Relaxed structures: Fm-3m LiH(100) on P4/nmm CaHCl(001)

2 cells of LiH(100) on 1 of CaHCl(001), with [010] along [100]; the film is strained by −4.6% and −4.6% in the plane and +1.8% along its normal. The learned potential PET-MAD placed the film on the substrate, for up to three pairs of terminations. DFT then relaxed up to 6 Å on each side of the interface, with the rest of the substrate held and the rest of the film rigid, and the same atoms of each slab alone.

The interface (6 Ca, 6 Cl, 24 H and 18 Li atoms), relaxed in r2SCAN+rVV10:
54
Lattice="3.8077 0 0 0 3.8077 0 0 0 51.2" pbc="T T F"
Cl 1.905 0.006 6.826
Ca 0.002 1.907 7.974
H 3.806 0.002 9.284
H 1.902 1.907 9.283
Ca 1.901 0.003 10.595
Cl 0 1.904 11.654
Cl 1.904 0 13.698
Ca 0 1.904 14.758
H 0 0 16.08
H 1.904 1.904 16.08
Ca 1.904 0 17.402
Cl 0 1.904 18.462
Cl 1.904 0 20.506
Ca 0 1.904 21.564
H 0 0 22.875
H 1.904 1.905 22.875
Ca 1.904 0.001 24.181
Cl 0 1.904 25.31
H 0.006 0.014 28.228
Li 0.006 1.918 28.176
H 1.909 1.919 28.227
Li 1.909 0.015 28.347
Li 0.005 0.016 30.25
H 1.909 0.016 30.256
H 0.006 1.92 30.253
Li 1.909 1.92 30.251
H 0.005 0.016 32.268
Li 1.909 0.017 32.273
Li 0.005 1.921 32.266
H 1.909 1.92 32.268
Li 0.005 0.016 34.283
H 1.909 0.016 34.283
H 0.005 1.92 34.283
Li 1.909 1.92 34.283
H 0.005 0.016 36.315
Li 1.909 0.016 36.315
Li 0.005 1.92 36.315
H 1.909 1.92 36.315
Li 0.005 0.016 38.346
H 1.909 0.016 38.346
H 0.005 1.92 38.346
Li 1.909 1.92 38.346
H 0.005 0.016 40.377
Li 1.909 0.016 40.377
Li 0.005 1.92 40.377
H 1.909 1.92 40.377
Li 0.005 0.016 42.385
H 1.912 0.017 42.386
H 0.008 1.921 42.386
Li 1.909 1.92 42.385
Li 1.913 0.016 44.339
Li 0.009 1.919 44.339
H 0.009 0.016 44.398
H 1.913 1.92 44.398

The strained slab of Fm-3m LiH(100) alone (18 H and 18 Li atoms), relaxed in r2SCAN+rVV10:
36
Lattice="3.8077 0 0 0 3.8077 0 0 0 30.24" pbc="T T F"
H 0.006 0.016 7.04
H 1.91 1.92 7.041
Li 1.91 0.015 7.083
Li 0.006 1.92 7.084
Li 0.006 0.016 9.051
H 1.909 0.016 9.055
H 0.006 1.92 9.055
Li 1.909 1.919 9.05
H 0.005 0.015 11.065
Li 1.908 0.015 11.063
Li 0.004 1.919 11.064
H 1.909 1.919 11.065
Li 0.004 0.013 13.07
H 1.908 0.013 13.07
H 0.004 1.917 13.07
Li 1.908 1.917 13.07
H 0.004 0.013 15.101
Li 1.908 0.013 15.101
Li 0.004 1.917 15.101
H 1.908 1.917 15.101
Li 0.004 0.013 17.133
H 1.908 0.013 17.133
H 0.004 1.917 17.133
Li 1.908 1.917 17.133
H 0.004 0.013 19.164
Li 1.908 0.013 19.164
Li 0.004 1.917 19.164
H 1.908 1.917 19.164
Li 0.004 0.013 21.171
H 1.911 0.015 21.173
H 0.007 1.918 21.173
Li 1.908 1.917 21.171
Li 1.912 0.013 23.126
Li 0.008 1.917 23.126
H 0.008 0.014 23.185
H 1.912 1.918 23.185
